Relaxed structures: Ta2SnTe6

In Ta2SnTe6, a fraction x of the Ta atoms was replaced by Nb. Every composition used one cell of 9 atoms with 2 of these sites, and the atoms and the lattice relaxed.

Ta2SnTe6 (C2/m), relaxed in r2SCAN+rVV10 (our DFT code):
{"group": "C2/m", "cell": {"a": 17.824, "b": 3.753, "c": 8.154, "beta": 105.58}, "sites": [["Sn", "2a", 0, 0, 0], ["Ta", "4i", 0.1822, 0.5, 0.3769], ["Te", "4i", 0.0172, 0.5, 0.2855], ["Te", "4i", 0.1615, 0, 0.6129], ["Te", "4i", 0.1713, 0, 0.1104]]}

Ta2SnTe6 (C2/m), relaxed in BEEF-vdW (VASP):
{"group": "C2/m", "cell": {"a": 18.28, "b": 3.785, "c": 8.39, "beta": 106.56}, "sites": [["Sn", "2a", 0, 0, 0], ["Ta", "4i", 0.1828, 0.5, 0.3795], ["Te", "4i", 0.02, 0.5, 0.2883], ["Te", "4i", 0.1628, 0, 0.6114], ["Te", "4i", 0.171, 0, 0.1175]]}

Ta2SnTe6 (C2/m), relaxed in LDA (SIESTA):
{"group": "C2/m", "cell": {"a": 17.343, "b": 3.697, "c": 7.876, "beta": 103.63}, "sites": [["Sn", "2a", 0, 0, 0], ["Ta", "4i", 0.1843, 0.5, 0.3831], ["Te", "4i", 0.0182, 0.5, 0.2988], ["Te", "4i", 0.1579, 0, 0.6253], ["Te", "4i", 0.1748, 0, 0.1086]]}

TaNbSnTe6 (Cm), relaxed in rVV10 (our DFT code):
{"group": "Cm", "cell": {"a": 18.011, "b": 3.81, "c": 8.141, "beta": 104.23}, "sites": [["Nb", "2a", 0.1828, 0.5, 0.3805], ["Sn", "2a", 0.0012, 0, 0.0005], ["Ta", "2a", 0.3165, 0, 0.6202], ["Te", "2a", 0.0181, 0.5, 0.2953], ["Te", "2a", 0.1609, 0, 0.6216], ["Te", "2a", 0.1731, 0, 0.1083], ["Te", "2a", 0.3274, 0.5, 0.8895], ["Te", "2a", 0.3391, 0.5, 0.3805], ["Te", "2a", 0.481, 0, 0.7036]]}

TaNbSnTe6 (Cm), relaxed in BEEF-vdW (VASP):
{"group": "Cm", "cell": {"a": 18.274, "b": 3.781, "c": 8.351, "beta": 106.43}, "sites": [["Nb", "2a", 0.1826, 0.5, 0.3808], ["Sn", "2a", 0.0014, 0, 0.0003], ["Ta", "2a", 0.3166, 0, 0.6204], ["Te", "2a", 0.0195, 0.5, 0.2887], ["Te", "2a", 0.1629, 0, 0.6147], ["Te", "2a", 0.1711, 0, 0.1149], ["Te", "2a", 0.3296, 0.5, 0.8834], ["Te", "2a", 0.3369, 0.5, 0.3875], ["Te", "2a", 0.4795, 0, 0.7093]]}

TaNbSnTe6 (Cm), relaxed in LDA (SIESTA):
{"group": "Cm", "cell": {"a": 17.38, "b": 3.703, "c": 7.873, "beta": 103.57}, "sites": [["Nb", "2a", 0.1839, 0.5, 0.3826], ["Sn", "2a", 0.0006, 0, 0.0004], ["Ta", "2a", 0.3157, 0, 0.6175], ["Te", "2a", 0.0177, 0.5, 0.2988], ["Te", "2a", 0.1584, 0, 0.6266], ["Te", "2a", 0.1746, 0, 0.1062], ["Te", "2a", 0.3257, 0.5, 0.8916], ["Te", "2a", 0.3419, 0.5, 0.3756], ["Te", "2a", 0.4815, 0, 0.7008]]}

Nb2SnTe6 (C2/m), relaxed in r2SCAN+rVV10 (our DFT code):
{"group": "C2/m", "cell": {"a": 17.81, "b": 3.757, "c": 8.098, "beta": 105.25}, "sites": [["Nb", "4i", 0.1823, 0.5, 0.3777], ["Sn", "2a", 0, 0, 0], ["Te", "4i", 0.0168, 0.5, 0.287], ["Te", "4i", 0.1614, 0, 0.6157], ["Te", "4i", 0.1709, 0, 0.107]]}

Nb2SnTe6 (C2/m), relaxed in rVV10 (our DFT code):
{"group": "C2/m", "cell": {"a": 18.017, "b": 3.812, "c": 8.113, "beta": 104.12}, "sites": [["Nb", "4i", 0.1833, 0.5, 0.3808], ["Sn", "2a", 0, 0, 0], ["Te", "4i", 0.0186, 0.5, 0.297], ["Te", "4i", 0.161, 0, 0.622], ["Te", "4i", 0.1726, 0, 0.108]]}

Nb2SnTe6 (C2/m), relaxed in LDA (SIESTA):
{"group": "C2/m", "cell": {"a": 17.417, "b": 3.708, "c": 7.871, "beta": 103.54}, "sites": [["Nb", "4i", 0.1839, 0.5, 0.3821], ["Sn", "2a", 0, 0, 0], ["Te", "4i", 0.0181, 0.5, 0.2992], ["Te", "4i", 0.1585, 0, 0.6257], ["Te", "4i", 0.1742, 0, 0.1061]]}
